Relaxed structures from a DFT study of cyclo[C(CHCH)CHCHCHCH] adsorbed on Mo(110)

They can include metastable forms and reference structures, such as a clean host or a free molecule. Learned potentials proposed many of the starting structures, and made any amorphous part.

A slab (C7H6Mo64), relaxed in rev-vdW-DF2 with the first 32 atoms held:
77
Lattice="10.9074 0 0 -3.6358 10.2836 0 0 0 22.5" pbc="T T F"
Mo 0 0 6
Mo 2.727 0 6
Mo 5.454 0 6
Mo 8.181 0 6
Mo -0.909 2.571 6
Mo 1.818 2.571 6
Mo 4.545 2.571 6
Mo 7.272 2.571 6
Mo -1.818 5.142 6
Mo 0.909 5.142 6
Mo 3.636 5.142 6
Mo 6.363 5.142 6
Mo -2.727 7.713 6
Mo 0 7.713 6
Mo 2.727 7.713 6
Mo 5.454 7.713 6
Mo 0.909 1.285 8.226
Mo 3.636 1.285 8.226
Mo 6.363 1.285 8.226
Mo 9.089 1.285 8.226
Mo 0 3.856 8.226
Mo 2.727 3.856 8.226
Mo 5.454 3.856 8.226
Mo 8.181 3.856 8.226
Mo -0.909 6.427 8.226
Mo 1.818 6.427 8.226
Mo 4.545 6.427 8.226
Mo 7.272 6.427 8.226
Mo -1.818 8.998 8.226
Mo 0.909 8.998 8.226
Mo 3.636 8.998 8.226
Mo 6.363 8.998 8.226
Mo 5.472 0.021 10.434
Mo 6.365 5.137 10.443
Mo 2.738 7.74 10.434
Mo 8.191 0.002 10.468
Mo 1.804 2.581 10.472
Mo 4.527 2.58 10.467
Mo 7.266 2.569 10.468
Mo 9.992 2.559 10.454
Mo -1.808 5.112 10.454
Mo 0.912 5.149 10.475
Mo 3.632 5.152 10.463
Mo -2.711 7.702 10.475
Mo 0.014 7.713 10.484
Mo 5.46 7.708 10.458
Mo -3.63 10.279 10.462
Mo -0.898 10.277 10.463
Mo 0.921 1.235 12.578
Mo 6.345 1.248 12.591
Mo 3.623 1.287 12.589
Mo 9.083 1.277 12.589
Mo 8.142 3.826 12.573
Mo 5.457 3.854 12.606
Mo 4.584 6.41 12.585
Mo 7.251 6.419 12.604
Mo 0.887 8.973 12.65
Mo 3.658 8.999 12.575
Mo 6.366 8.976 12.612
Mo -0.011 3.843 12.725
Mo 2.752 3.862 12.697
Mo -1.001 6.379 12.693
Mo 1.868 6.454 12.669
Mo -1.838 9 12.651
C -0.501 8.106 14.15
C 0.823 7.568 14.569
C 2.098 5.264 14.719
C 0.89 6.11 14.684
C 1.597 3.874 14.797
C -0.286 5.24 14.76
C 0.158 3.886 14.962
H -1.094 8.606 14.95
H -1.258 5.598 15.118
H 2.197 3.053 15.198
H 3 5.569 15.253
H 1.44 8.135 15.286
H -0.418 3.105 15.453

A slab (C7H6Mo64), relaxed in rev-vdW-DF2 with the first 32 atoms held:
77
Lattice="10.9074 0 0 -3.6358 10.2836 0 0 0 22.5" pbc="T T F"
Mo 0 0 6
Mo 2.727 0 6
Mo 5.454 0 6
Mo 8.181 0 6
Mo -0.909 2.571 6
Mo 1.818 2.571 6
Mo 4.545 2.571 6
Mo 7.272 2.571 6
Mo -1.818 5.142 6
Mo 0.909 5.142 6
Mo 3.636 5.142 6
Mo 6.363 5.142 6
Mo -2.727 7.713 6
Mo 0 7.713 6
Mo 2.727 7.713 6
Mo 5.454 7.713 6
Mo 0.909 1.285 8.226
Mo 3.636 1.285 8.226
Mo 6.363 1.285 8.226
Mo 9.089 1.285 8.226
Mo 0 3.856 8.226
Mo 2.727 3.856 8.226
Mo 5.454 3.856 8.226
Mo 8.181 3.856 8.226
Mo -0.909 6.427 8.226
Mo 1.818 6.427 8.226
Mo 4.545 6.427 8.226
Mo 7.272 6.427 8.226
Mo -1.818 8.998 8.226
Mo 0.909 8.998 8.226
Mo 3.636 8.998 8.226
Mo 6.363 8.998 8.226
Mo 4.534 2.543 10.433
Mo -1.818 5.172 10.435
Mo -2.707 7.741 10.432
Mo 1.8 10.258 10.427
Mo 2.716 0.002 10.465
Mo 8.168 0.008 10.464
Mo 10.896 0.012 10.468
Mo 1.804 2.58 10.461
Mo 7.26 2.576 10.49
Mo 9.977 2.586 10.488
Mo 0.911 5.147 10.455
Mo 3.644 5.133 10.473
Mo 6.368 5.154 10.502
Mo 0.01 7.716 10.46
Mo 2.752 7.699 10.478
Mo 5.472 7.718 10.451
Mo 0.9 1.304 12.613
Mo 3.594 1.257 12.565
Mo 6.384 1.28 12.64
Mo 5.347 3.787 12.638
Mo -0.011 3.873 12.608
Mo 2.706 3.879 12.616
Mo -0.9 6.437 12.584
Mo 1.793 6.427 12.608
Mo 7.259 6.385 12.632
Mo -1.838 8.982 12.578
Mo 0.921 9.031 12.585
Mo 3.638 9 12.6
Mo 6.329 9.04 12.585
Mo 9.1 1.287 12.659
Mo 8.26 3.938 12.739
Mo 4.547 6.483 12.792
C 7.744 2.278 14.136
C 6.368 2.624 14.571
C 7.01 5.13 14.611
C 6.02 4.029 14.729
C 6.19 6.39 14.695
H 8.364 1.741 14.894
C 4.691 4.577 14.856
C 4.781 6.033 14.939
H 5.807 1.928 15.22
H 3.837 4.016 15.246
H 6.597 7.276 15.189
H 7.902 5.066 15.252
H 4.141 6.62 15.598

A slab (C7H6Mo64), relaxed in rev-vdW-DF2 with the first 32 atoms held:
77
Lattice="10.9074 0 0 -3.6358 10.2836 0 0 0 22.5" pbc="T T F"
Mo 0 0 6
Mo 2.727 0 6
Mo 5.454 0 6
Mo 8.181 0 6
Mo -0.909 2.571 6
Mo 1.818 2.571 6
Mo 4.545 2.571 6
Mo 7.272 2.571 6
Mo -1.818 5.142 6
Mo 0.909 5.142 6
Mo 3.636 5.142 6
Mo 6.363 5.142 6
Mo -2.727 7.713 6
Mo 0 7.713 6
Mo 2.727 7.713 6
Mo 5.454 7.713 6
Mo 0.909 1.285 8.226
Mo 3.636 1.285 8.226
Mo 6.363 1.285 8.226
Mo 9.089 1.285 8.226
Mo 0 3.856 8.226
Mo 2.727 3.856 8.226
Mo 5.454 3.856 8.226
Mo 8.181 3.856 8.226
Mo -0.909 6.427 8.226
Mo 1.818 6.427 8.226
Mo 4.545 6.427 8.226
Mo 7.272 6.427 8.226
Mo -1.818 8.998 8.226
Mo 0.909 8.998 8.226
Mo 3.636 8.998 8.226
Mo 6.363 8.998 8.226
Mo 4.561 2.601 10.43
Mo 3.647 5.17 10.432
Mo 8.164 7.691 10.444
Mo 7.261 10.262 10.437
Mo 2.733 -0.001 10.468
Mo 5.453 0.018 10.456
Mo 8.176 0.001 10.456
Mo -0.891 2.565 10.474
Mo 1.836 2.585 10.453
Mo 7.288 2.573 10.451
Mo -1.786 5.129 10.499
Mo 0.916 5.145 10.466
Mo 6.373 5.136 10.47
Mo -0.017 7.726 10.476
Mo 2.701 7.73 10.487
Mo 5.444 7.714 10.462
Mo 0.86 1.222 12.646
Mo 6.403 1.284 12.589
Mo 9.038 1.266 12.584
Mo 2.715 3.84 12.618
Mo 8.2 3.841 12.614
Mo 5.481 3.852 12.566
Mo -0.87 6.393 12.614
Mo 1.799 6.436 12.592
Mo 4.539 6.406 12.594
Mo 7.246 6.426 12.594
Mo -1.881 8.95 12.63
Mo 3.629 8.998 12.607
Mo 6.339 8.962 12.587
Mo 3.663 1.323 12.655
Mo 0.053 3.824 12.739
Mo 0.889 9.061 12.746
C -0.612 8.911 14.36
C 2.558 1.123 14.624
C 2.985 2.558 14.597
C 1.73 3.378 14.685
C -0.137 10.258 14.678
C 0.605 2.42 14.783
C 1.123 1.073 14.855
H -0.419 8.12 15.101
H -0.348 2.682 15.247
H 3.853 2.868 15.188
H 0.615 0.228 15.316
H 1.731 4.262 15.329
H 4.302 0.099 15.421

A slab (C7H6Mo64), relaxed in rev-vdW-DF2 with the first 32 atoms held:
77
Lattice="10.9074 0 0 -3.6358 10.2836 0 0 0 22.5" pbc="T T F"
Mo 0 0 6
Mo 2.727 0 6
Mo 5.454 0 6
Mo 8.181 0 6
Mo -0.909 2.571 6
Mo 1.818 2.571 6
Mo 4.545 2.571 6
Mo 7.272 2.571 6
Mo -1.818 5.142 6
Mo 0.909 5.142 6
Mo 3.636 5.142 6
Mo 6.363 5.142 6
Mo -2.727 7.713 6
Mo 0 7.713 6
Mo 2.727 7.713 6
Mo 5.454 7.713 6
Mo 0.909 1.285 8.226
Mo 3.636 1.285 8.226
Mo 6.363 1.285 8.226
Mo 9.089 1.285 8.226
Mo 0 3.856 8.226
Mo 2.727 3.856 8.226
Mo 5.454 3.856 8.226
Mo 8.181 3.856 8.226
Mo -0.909 6.427 8.226
Mo 1.818 6.427 8.226
Mo 4.545 6.427 8.226
Mo 7.272 6.427 8.226
Mo -1.818 8.998 8.226
Mo 0.909 8.998 8.226
Mo 3.636 8.998 8.226
Mo 6.363 8.998 8.226
Mo 0.009 0.012 10.446
Mo 4.545 2.554 10.45
Mo 9.988 2.582 10.446
Mo 2.748 -0.001 10.465
Mo 1.819 2.575 10.468
Mo 7.264 2.568 10.459
Mo 0.908 5.143 10.455
Mo 3.634 5.131 10.48
Mo 6.358 5.131 10.467
Mo 9.083 5.149 10.456
Mo -2.734 7.748 10.477
Mo -0.002 7.717 10.451
Mo 2.719 7.723 10.454
Mo 5.472 7.697 10.476
Mo 1.822 10.28 10.455
Mo 4.57 10.263 10.486
Mo 0.925 1.303 12.536
Mo 3.656 1.279 12.613
Mo 6.321 1.327 12.598
Mo 9.017 1.313 12.615
Mo 2.709 3.845 12.585
Mo 8.247 3.785 12.609
Mo -0.022 3.862 12.614
Mo 7.321 6.34 12.64
Mo -0.893 6.394 12.616
Mo 1.783 6.421 12.604
Mo 4.462 6.427 12.611
Mo -1.744 8.932 12.614
Mo 0.912 8.986 12.615
Mo 3.598 8.975 12.592
Mo 5.491 3.89 12.672
Mo 6.428 9.088 12.891
C 5.769 5.604 14.139
H 5.724 4.563 14.62
C 6.708 6.447 14.834
C 5.308 8.671 14.836
C 6.54 7.897 14.863
C 7.629 8.861 14.854
C 5.663 10.078 14.855
C 7.087 10.184 14.902
H 8.592 0.62 15.018
H -2.215 8.604 14.992
H 0.38 0.823 15.073
H 4.314 8.267 15.062
H 7.43 6.019 15.54

A slab (C7H6Mo64), relaxed in rev-vdW-DF2 with the first 32 atoms held:
77
Lattice="10.9074 0 0 -3.6358 10.2836 0 0 0 22.5" pbc="T T F"
Mo 0 0 6
Mo 2.727 0 6
Mo 5.454 0 6
Mo 8.181 0 6
Mo -0.909 2.571 6
Mo 1.818 2.571 6
Mo 4.545 2.571 6
Mo 7.272 2.571 6
Mo -1.818 5.142 6
Mo 0.909 5.142 6
Mo 3.636 5.142 6
Mo 6.363 5.142 6
Mo -2.727 7.713 6
Mo 0 7.713 6
Mo 2.727 7.713 6
Mo 5.454 7.713 6
Mo 0.909 1.285 8.226
Mo 3.636 1.285 8.226
Mo 6.363 1.285 8.226
Mo 9.089 1.285 8.226
Mo 0 3.856 8.226
Mo 2.727 3.856 8.226
Mo 5.454 3.856 8.226
Mo 8.181 3.856 8.226
Mo -0.909 6.427 8.226
Mo 1.818 6.427 8.226
Mo 4.545 6.427 8.226
Mo 7.272 6.427 8.226
Mo -1.818 8.998 8.226
Mo 0.909 8.998 8.226
Mo 3.636 8.998 8.226
Mo 6.363 8.998 8.226
Mo 0.004 0.017 10.435
Mo 7.262 2.545 10.432
Mo 3.619 5.144 10.438
Mo 6.345 5.119 10.426
Mo 0.016 7.726 10.433
Mo 2.727 0.009 10.473
Mo 1.798 2.593 10.49
Mo 4.53 2.569 10.472
Mo 9.995 2.571 10.46
Mo 0.897 5.147 10.471
Mo 9.076 5.13 10.464
Mo -2.716 7.725 10.472
Mo 2.736 7.706 10.472
Mo 5.483 7.702 10.496
Mo 1.827 10.28 10.469
Mo 4.566 10.273 10.486
Mo 5.426 3.845 12.547
Mo 9.117 1.238 12.605
Mo 0.864 1.294 12.6
Mo 3.65 1.286 12.607
Mo 6.367 1.299 12.602
Mo 2.702 3.886 12.604
Mo 8.201 3.861 12.602
Mo 1.879 6.447 12.594
Mo 4.543 6.425 12.647
Mo -0.815 6.461 12.648
Mo -1.8 9.039 12.558
Mo 0.933 9.024 12.602
Mo 3.58 9.047 12.626
Mo 7.303 6.38 12.701
Mo 6.344 8.994 12.716
Mo -0.047 3.892 12.754
C 5.912 7.316 14.155
C 7.902 5.035 14.643
C 9.191 4.27 14.69
C 7.264 7.539 14.661
C -0.632 5.278 14.786
C 8.242 6.467 14.768
H 5.076 6.965 14.818
C -1.22 6.605 14.878
H 7.586 8.539 15.016
H 7.025 4.648 15.17
H 9.239 3.376 15.317
H 0.322 5.051 15.268
H -0.726 7.451 15.356
